Relaxed structures: amorphous Y68Ti18La14 oxide

A learned potential made each cell by melting and quenching, and DFT then relaxed it at 0 K.

A cell of the glass, with its volume free (La5O62Ti7Y27), relaxed in r2SCAN+rVV10:
101
Lattice="11.3031 0 0 0 11.3031 0 0 0 11.3031" pbc="T T T"
O 8.16 6.12 0.098
O 1.562 3.772 0.261
O 5.482 5.935 0.402
O 9.002 8.959 0.529
Y 2.673 1.76 0.622
Y 0.739 6.481 0.612
O 2.878 6.368 0.7
Y 7.567 10.862 0.85
O 4.3 3.249 0.898
Y 8.683 3.849 0.93
O 3.391 9.163 0.99
O 7.176 1.904 1.134
O 5.944 8.948 1.148
O 4.101 0.451 1.612
O 10.515 5.069 1.63
Y 6.991 7.071 1.756
Ti 9.904 9.066 2.043
O 0.402 9.963 2.059
Ti 4.545 10.057 2.134
Y 0.523 3.46 2.165
Y 3.963 5.302 2.45
O 11.085 7.567 2.393
O 9.867 2.408 2.526
O 9.112 10.673 2.647
O 7.846 5.063 2.71
O 1.568 1.619 2.793
Y 5.628 1.881 2.765
O 6.264 10.928 2.777
O 8.529 8.11 3.068
Y 11.062 0.335 3.32
O 2.096 4.34 3.358
O 5.505 6.61 3.36
Y 9.669 6.165 3.493
O 3.473 9.601 3.598
O 2.607 6.733 3.749
O 4.855 3.79 3.81
Y 1.319 8.597 3.828
Ti 9.019 2.648 4.159
Y 7.464 9.806 4.244
O 7.234 2.33 4.364
O 4.573 1.093 4.615
Y 2.869 2.561 4.65
Y 6.689 5.067 4.723
O 11.201 9.941 4.783
O 9.506 4.211 4.866
O 0.127 6.413 4.93
O 9.964 1.373 5.037
Ti 1.66 5.446 4.956
Y 4.24 7.597 4.975
O 8.381 6.623 5.441
O 5.632 9.245 5.352
Y 3.692 10.675 5.64
O 1.165 3.767 5.674
O 2.543 8.824 6.046
O 1.932 1.024 6.082
O 5.492 6.369 6.228
O 8.23 10.2 6.173
Y 5.906 1.981 6.276
O 2.688 6.028 6.364
O 4.011 3.033 6.592
O 6.687 3.971 6.646
Y 11.237 2.079 6.665
Y 9.997 5.854 6.698
Y 10.242 9.78 6.778
La 7.017 7.892 7.238
O 4.445 0.394 7.503
Y 4.375 4.981 7.512
O 10.959 7.718 7.488
O 10.278 3.825 7.681
O 10.099 0.363 8.05
Y 2.831 1.859 8.07
La 1.929 7.707 8.074
O 7.052 1.728 8.214
O 5.979 9.762 8.243
Y 8.146 3.687 8.267
O 8.394 5.929 8.36
O 8.8 9.03 8.449
Y 7.903 11.015 8.609
O 0.742 1.814 8.734
O 2.603 3.913 8.842
Ti 4.749 10.723 9.095
O 3.553 6.557 9.205
O 5.403 4.442 9.401
Y 0.45 3.898 9.5
O 3.418 9.475 9.46
O 6.323 7.289 9.557
O 0.105 5.922 9.9
La 9.594 7.512 9.862
O 3.651 1.06 10.02
Ti 10.537 1.121 9.966
Ti 6.702 5.68 10.268
O 6.174 11.169 10.342
O 7.592 3.87 10.363
O 9.024 0.209 10.513
La 5.906 2.23 10.505
O 10.053 2.796 10.463
Y 3.509 4.783 10.616
O 0.541 8.336 10.611
Y 4.463 7.873 10.835
O 0.568 0.839 11.223
La 1.623 10.068 11.251

A cell of the glass, with its volume free (La6O62Ti7Y26), relaxed in r2SCAN+rVV10:
101
Lattice="11.2661 0 0 0 11.2661 0 0 0 11.2661" pbc="T T T"
Y 8.854 8.987 0.004
O 4.028 3.937 0.225
Y 11.011 0.774 0.271
O 5.901 1.335 0.415
O 7.692 5.131 0.555
Y 3.246 5.989 0.64
O 1.81 7.636 0.793
O 4.606 9.872 0.916
O 10.268 7.956 1.268
O 7.342 10.351 1.284
O 11.231 2.558 1.42
Y 9.499 3.967 1.354
Ti 5.859 8.735 1.547
O 3.138 1.704 1.699
O 4.948 7.143 1.731
Ti 7.087 0.834 1.764
Y 0.802 9.163 1.96
O 8.409 2.022 2.197
O 5.748 3.745 2.215
Ti 3.911 3.323 2.291
O 0.08 5.588 2.29
O 10.688 11.054 2.282
Y 6.631 5.762 2.43
O 7.564 7.844 2.568
O 2.913 4.847 2.651
O 6.164 0.958 3.269
O 8.529 4.978 3.27
Y 9.692 6.902 3.291
O 5.528 9.346 3.319
La 3.928 0.239 3.445
O 2.458 9.456 3.425
La 0.372 1.952 3.595
Ti 1.228 5.499 3.772
Ti 9.866 10.407 3.79
O 10.863 8.916 3.888
O 4.001 2.73 4.015
Ti 7.185 8.774 4.252
O 8.109 10.319 4.251
La 7.423 2.702 4.357
O 5.444 6.166 4.361
Y 4.056 8.012 4.397
O 1.165 3.915 4.603
O 2.059 0.773 4.765
O 2.576 6.391 4.826
O 9.707 2.675 4.94
O 11.13 6.233 4.873
O 10.689 0.106 5.018
O 8.482 7.668 5.122
Y 3.992 4.575 5.201
Y 1.261 9.953 5.411
O 6.105 8.714 5.727
Y 10.596 4.416 6.021
O 6.002 3.793 6.063
O 3.105 8.929 6.116
O 7.555 0.969 6.169
La 6.695 6.192 6.328
Y 9.742 1.26 6.742
O 4.331 0.916 6.922
Y 2.292 1.912 6.854
O 8.779 5.338 6.868
O 0.318 8.564 6.898
O 2.947 4.099 7.035
O 0.2 2.744 7.138
Y 9.781 7.415 7.167
Y 7.375 10.06 7.247
La 2.09 6.963 7.367
O 1.504 11.146 7.392
Y 6.14 2.049 7.507
O 4.524 6.361 7.502
O 9.512 10.459 7.611
Y 3.658 10.281 7.77
O 11.228 5.649 7.894
O 7.757 7.763 8.007
O 8.519 2.642 8.166
O 5.607 9.513 8.534
Y 0.165 9.935 8.711
O 7.202 0.452 8.929
Y 3.949 4.564 8.937
O 2.149 8.816 8.865
O 2.33 2.552 9.212
Y 0.557 3.737 9.156
La 8.536 4.811 9.198
Y 5.847 7.395 9.235
O 5.144 2.705 9.37
O 6.271 5.145 9.361
O 10.628 1.59 9.499
Ti 8.737 1.402 9.624
O 10.267 8.099 9.641
O 3.844 11.031 9.901
O 1.943 5.424 9.989
O 4.055 7.225 10.347
Y 5.975 10.668 10.433
Y 3.591 1.747 10.711
O 10.383 4.765 10.668
O 9.222 11.057 10.697
O 8.351 2.69 10.811
Y 2.97 9.13 10.807
Y 0.144 6.673 10.883
O 6.728 8.481 10.998
Y 6.252 3.564 11.197
O 1.057 10.32 11.256

A cell of the glass, with its volume free (La5O62Ti7Y27), relaxed in r2SCAN+rVV10:
101
Lattice="11.341 0 0 0 11.341 0 0 0 11.341" pbc="T T T"
Y 0.438 2.098 0.092
La 5.094 8.175 0.073
Y 3.239 4.266 0.265
O 9.285 7.141 0.291
La 0.578 9.538 0.328
Y 8.477 0.046 0.782
Y 11.246 5.892 0.904
Y 6.651 2.968 1.045
Y 3.633 0.809 1.091
O 1.083 7.545 1.394
O 1.567 0.141 1.5
O 4.542 2.944 1.584
O 8.033 4.735 1.628
O 10.104 9.997 1.674
O 3.817 8.462 1.894
Y 8.49 8.537 1.977
O 2.169 4.875 2.123
O 6.454 7.675 2.109
O 8.057 1.714 2.158
O 11.32 2.456 2.317
O 4.788 0.047 2.745
O 7.425 10.301 2.737
O 10.769 4.929 2.792
Y 2.616 7.035 3.013
Ti 1.088 3.86 3.214
Y 9.201 3.241 3.328
Y 5.305 9.253 3.333
Y 1.043 0.739 3.516
O 2.31 2.495 3.595
O 6.559 3.465 3.639
La 6.986 5.923 3.553
O 9.256 7.459 3.63
Y 6.609 0.755 3.724
O 4.636 5.696 3.784
Y 4.302 3.517 3.903
O 0.758 7.947 4.31
O 10.567 0.029 4.604
O 1.537 5.099 4.578
Y 10.771 6.038 4.723
O 3.859 8.216 4.705
O 10.885 3.117 4.846
Y 10.207 9.09 4.789
O 8.279 1.724 4.994
O 8.663 4.872 5.018
O 5.927 10.378 5.209
O 5.208 1.869 5.328
O 2.252 11.131 5.322
O 6.771 7.347 5.665
Ti 9.352 0.539 5.828
Y 2.103 8.858 5.784
O 3.783 4.358 6.05
Y 4.725 6.477 6.032
Y 6.87 3.088 6.134
Y 4.318 0.112 6.235
O 9.946 7.405 6.28
O 8.707 10.245 6.252
Ti 2.115 4.915 6.479
Ti 10.946 3.274 6.627
O 2.475 6.75 6.617
O 0.154 9.693 6.667
O 1.414 2.824 6.778
O 0.148 5.083 6.754
Y 8.279 6.071 6.882
Y 6.813 9.26 6.91
O 6.399 4.956 7.144
O 10.208 1.454 7.166
La 1.024 0.341 7.426
O 9.451 4.12 7.745
O 2.849 9.514 7.75
O 7.147 1.899 7.904
O 5.555 10.612 8.005
Y 10.544 8.449 8.114
O 3.387 0.883 8.153
O 4.863 7.088 8.155
O 2.281 4.917 8.442
O 8.28 7.964 8.371
Y 2.595 2.781 8.875
Y 2.779 7.138 8.894
Y 0.05 4.94 9.097
O 0.28 2.677 9.188
Y 5.631 5.232 9.234
O 0.478 7.112 9.226
Y 5.592 1.12 9.27
La 8.902 2.439 9.354
Ti 3.129 10.368 9.393
O 4.604 3.299 9.636
O 1.439 10.973 9.707
O 9.928 9.288 10.052
Ti 8.426 8.252 10.255
O 2.978 8.808 10.346
O 7.069 6.685 10.414
O 7.211 4.083 10.483
O 9.789 4.717 10.66
O 4.096 6.083 10.69
O 4.37 11.086 10.659
O 7.015 1.323 10.929
O 9.944 1.098 10.962
O 2.56 2.212 11.048
O 1.085 4.505 11.065
O 7.428 9.385 11.216
Ti 8.227 5.42 11.27

A cell of the glass, with its volume free (La6O62Ti7Y26), relaxed in r2SCAN+rVV10:
101
Lattice="11.2113 0 0 0 11.2113 0 0 0 11.2113" pbc="T T T"
O 9.287 2.405 0.121
Y 10.039 0.275 0.18
O 0.212 9.656 0.287
Y 0.776 5.972 0.695
O 5.402 3.432 0.813
O 9.9 7.032 0.824
O 5.103 8.919 0.873
O 4.245 0.373 0.975
O 3.224 5.703 0.997
O 7.458 5.429 1.511
La 2.931 9.741 1.593
O 8.655 10.375 1.634
Y 6.449 10.649 1.57
Y 3.622 2.285 1.745
Y 10.915 2.953 1.801
Y 5.772 6.987 1.757
O 7.071 1.602 1.918
O 10.648 0.831 2.451
O 10.994 4.997 2.52
O 1.531 7.224 2.466
La 10.645 9.236 2.451
O 1.684 2.398 2.667
Y 6.584 3.641 2.674
Ti 3.068 6.223 2.731
Y 9.101 6.139 2.759
O 4.029 7.822 3.094
O 5.006 5.394 3.239
O 8.915 3.238 3.296
Y 8.625 0.894 3.403
O 7.3 7.506 3.394
O 4.811 2.53 3.611
O 3.53 11.031 3.693
O 6.757 10.79 3.805
O 2.37 5.043 3.952
O 10.263 7.663 4.007
O 1.164 9.783 3.985
La 1.201 0.879 4.39
Y 0.441 5.949 4.55
Y 5.21 0.703 4.84
O 9.563 10.581 4.826
Y 6.142 6.401 4.909
Y 3.929 3.929 4.988
O 6.914 4.287 4.958
O 9.416 5.385 5.013
La 3.181 8.843 5.042
Y 7.829 9.199 4.981
Ti 8.677 3.638 5.14
O 7.959 1.853 5.459
O 5.736 8.491 5.545
O 10.831 2.615 5.595
O 1.461 7.492 5.821
O 4.185 5.953 5.926
Y 11.021 9.043 5.921
O 2.372 2.706 6.101
O 4.221 10.615 6.431
O 4.921 2.299 6.461
O 9.07 8.174 6.515
O 0.511 11.058 6.655
O 0.436 5.112 6.787
Ti 0.78 3.322 6.888
O 7.121 10.339 6.926
La 9.556 0.927 6.962
O 8.792 3.858 7.134
Ti 5.426 9.504 7.108
Y 8.939 6.144 7.159
O 6.639 6.235 7.215
Ti 4.818 6.161 7.597
O 4.196 8.049 7.625
Y 6.737 3.113 7.665
Ti 3.697 2.578 7.901
O 4.793 4.337 8.025
Y 1.586 6.663 8.045
O 0.408 8.546 8.096
O 11.197 2.435 8.35
O 2.229 3.721 8.448
O 2.838 1.169 8.704
O 8.089 1.654 8.72
La 1.156 10.662 8.937
O 5.502 9.76 8.998
O 3.555 6.237 9.103
Y 7.7 10.235 9.123
O 5.161 2.243 9.229
O 9.624 5.859 9.205
O 9.893 10.586 9.323
Y 9.581 3.589 9.405
O 7.372 4.174 9.711
O 8.145 8.254 9.875
Y 4.48 0.26 10.022
Ti 1.436 2.742 10.006
Y 4.376 8.135 9.988
Y 10.392 8.215 10.021
O 1.012 6.95 10.09
O 2.983 9.795 10.348
Y 4.462 4.576 10.401
Y 7.896 6.195 10.614
O 6.711 0.142 10.72
O 0.777 1.201 10.724
O 5.697 6.482 10.775
Y 7.062 2.282 10.93
O 0.308 3.945 10.875
O 2.917 3.025 10.981

A cell of the glass, with its volume free (La5O62Ti7Y27), relaxed in r2SCAN+rVV10:
101
Lattice="11.3057 0 0 0 11.3057 0 0 0 11.3057" pbc="T T T"
O 8.582 9.196 0.034
O 10.317 3.992 0.107
O 7.626 4.025 0.306
O 3.703 8.397 0.258
O 9.112 6.445 0.608
O 6.37 7.301 0.647
Y 2.976 1.572 0.768
Y 9.064 11.053 1.156
Y 5.574 4.17 1.338
Y 5.953 0.78 1.425
Ti 8.886 4.791 1.39
O 0.36 7.847 1.407
Y 11.067 2.478 1.532
O 4.254 6.057 1.574
Ti 3.451 10.074 1.629
O 5.755 9.656 1.693
O 1.827 10.743 1.743
O 3.533 3.444 1.764
Ti 4.978 7.739 1.79
Y 2.025 6.479 1.861
O 1.626 2.033 2.448
La 8.019 7.786 2.396
O 9.733 9.422 2.47
O 7.469 5.31 2.554
O 4.174 0.169 2.756
O 6.166 2.524 2.771
O 9.66 3.737 2.804
O 3.391 8.529 2.785
O 7.656 0.275 2.883
O 10.346 0.919 2.938
O 1.189 4.625 2.852
Ti 11.148 8.3 3.165
Ti 2.573 3.518 3.293
O 5.791 7.584 3.458
Y 1.37 0.405 3.845
O 9.852 7.152 3.797
Y 8.145 2.46 3.862
O 1.193 7.147 3.854
O 4.063 4.337 4.138
Y 5.834 10.037 4.063
O 0.211 9.747 4.343
Y 9.413 10.69 4.361
La 10.947 5.233 4.643
O 7.754 9.195 4.628
O 2.689 2.17 4.737
Y 5.52 5.806 4.755
Y 4.948 2.349 4.855
Y 2.752 8.372 4.962
O 6.649 3.734 5.197
O 5.812 0.443 5.541
O 2.372 10.549 5.457
O 8.738 1.156 5.612
O 4.669 9.289 5.743
O 0.252 1.128 5.886
O 9.588 3.523 5.957
O 1.342 4.623 6.03
O 3.887 6.679 6.024
O 6.752 6.411 6.527
Y 8.426 8.136 6.465
O 9.677 9.921 6.511
O 9.589 6.163 6.596
O 1.317 8.072 6.634
Y 0.549 10.045 6.707
Ti 10.226 1.974 6.759
Y 2.018 2.765 6.867
Y 7.74 4.393 6.912
Y 3.912 11.141 6.874
O 4.127 2.076 7.163
La 7.489 0.146 7.28
Y 2.149 6.195 7.391
Y 5.186 7.999 7.484
O 7.112 9.281 7.733
O 0.17 2.678 8.176
O 1.939 11.216 8.202
O 9.528 1.033 8.27
O 6.897 2.718 8.271
Ti 9.955 6.018 8.349
O 2.857 4.234 8.637
O 4.628 10.045 8.621
O 3.224 7.594 8.779
O 8.746 4.753 8.93
O 0.357 5.971 8.865
Y 4.844 3.07 9.146
O 9.163 7.428 9.095
O 5.922 7.417 9.45
Y 0.222 0.688 9.55
Y 2.748 9.583 9.736
Y 0.979 4.185 10.049
O 0.432 9.77 9.989
La 8.514 2.487 10.089
O 5.494 4.845 10.29
Y 7.401 6.125 10.299
Y 3.974 6.404 10.433
La 6.324 9.489 10.474
O 1.372 2.126 10.815
Y 10.438 8.205 10.874
O 7.382 0.473 11.097
O 10.155 1.15 11.242
O 4.986 2.272 11.22
O 2.034 5.645 11.178
O 3.911 10.961 11.301

A cell of the glass, with its volume free (La6O62Ti7Y26), relaxed in r2SCAN+rVV10:
101
Lattice="11.2968 0 0 0 11.2968 0 0 0 11.2968" pbc="T T T"
O 5.675 4.619 0.213
O 8.662 11.181 0.203
O 2.696 10.902 0.265
Y 10.072 1.551 0.47
O 4.421 2.066 0.495
Y 10.849 7.027 0.495
O 0.415 3.05 0.585
Y 8 4.348 0.566
O 3.884 7.216 0.595
Ti 1.207 10.073 0.843
Y 2.273 1.827 1.063
Ti 2.921 5.793 1.143
La 7.952 9.035 1.193
O 7.298 2.252 1.396
O 7.307 6.776 1.533
O 0.332 0.253 1.569
O 9.973 5.12 1.583
O 6.243 10.806 1.574
O 1.294 6.352 1.79
Y 5.319 3.311 2.006
Ti 0.089 3.944 2.303
O 9.974 7.909 2.314
O 2.014 3.637 2.379
O 1.728 9.351 2.413
La 4.122 10.165 2.393
O 4.029 5.163 2.487
O 10.296 2.564 2.689
O 2.955 0.875 2.983
O 6.988 4.583 2.969
Y 7.053 0.805 3.215
Y 8.867 6.136 3.322
Y 5.708 6.369 3.252
O 5.587 8.512 3.274
Y 0.566 7.704 3.576
O 5.477 2.188 3.93
Y 1.056 11.28 3.885
O 0.229 4.489 4.143
Y 2.673 4.626 4.232
O 5.544 10.799 4.255
O 8.152 1.839 4.707
O 7.326 7.13 4.746
O 1.969 6.674 4.872
Ti 6.223 9.129 4.893
O 0.317 9.439 4.905
O 2.895 10.457 4.921
Y 10.041 2.906 4.952
O 4.822 5.166 5
O 10.178 6.964 5.016
O 8.605 4.726 5.096
O 7.915 10.003 5.083
Y 6.628 3.68 5.159
Y 4.118 0.887 5.28
O 0.011 1.202 5.309
O 2.96 2.915 5.642
Y 9.777 8.929 6.03
O 5.132 8.382 6.191
Ti 8.122 6.175 6.316
La 2.23 8.963 6.448
Y 8.08 0.57 6.536
La 0.395 5.874 6.649
O 5.718 0.001 6.862
O 6.764 2.433 7.039
O 6.757 5.238 7.029
Y 4.565 6.102 7.025
O 9.447 2.359 7.163
O 8.188 7.814 7.337
O 2.108 0.894 7.381
Ti 2.631 2.851 7.418
O 9.83 10.719 7.356
O 9.444 5.366 7.503
O 2.481 6.829 7.479
Y 11.227 1.168 7.565
O 11.096 7.933 7.557
O 0.854 3.441 7.708
O 3.563 4.355 8.03
O 4.192 1.941 8.177
Ti 5.885 1.297 8.26
Y 8.177 3.666 8.499
La 5.713 9.322 8.487
O 3.137 9.467 8.589
O 7.552 0.183 8.802
Y 9.424 6.978 8.995
O 4.886 7.058 9.012
Y 2.969 0.27 9.349
Y 9.397 10.42 9.548
O 5.097 0.028 9.642
O 6.435 2.589 9.65
La 2.489 7.426 9.663
O 10.987 0.575 9.831
O 0.069 6.028 9.845
Y 0.657 3.905 9.947
O 2.319 2.361 9.995
Y 4.342 3.497 10.03
O 7.914 5.634 10.024
O 9.355 3.204 10.401
O 6.71 8.79 10.544
O 9.489 8.428 10.657
O 2.629 4.984 10.834
Y 6.036 6.71 10.832
O 0.898 8.674 11.047
Y 6.603 0.785 11.107
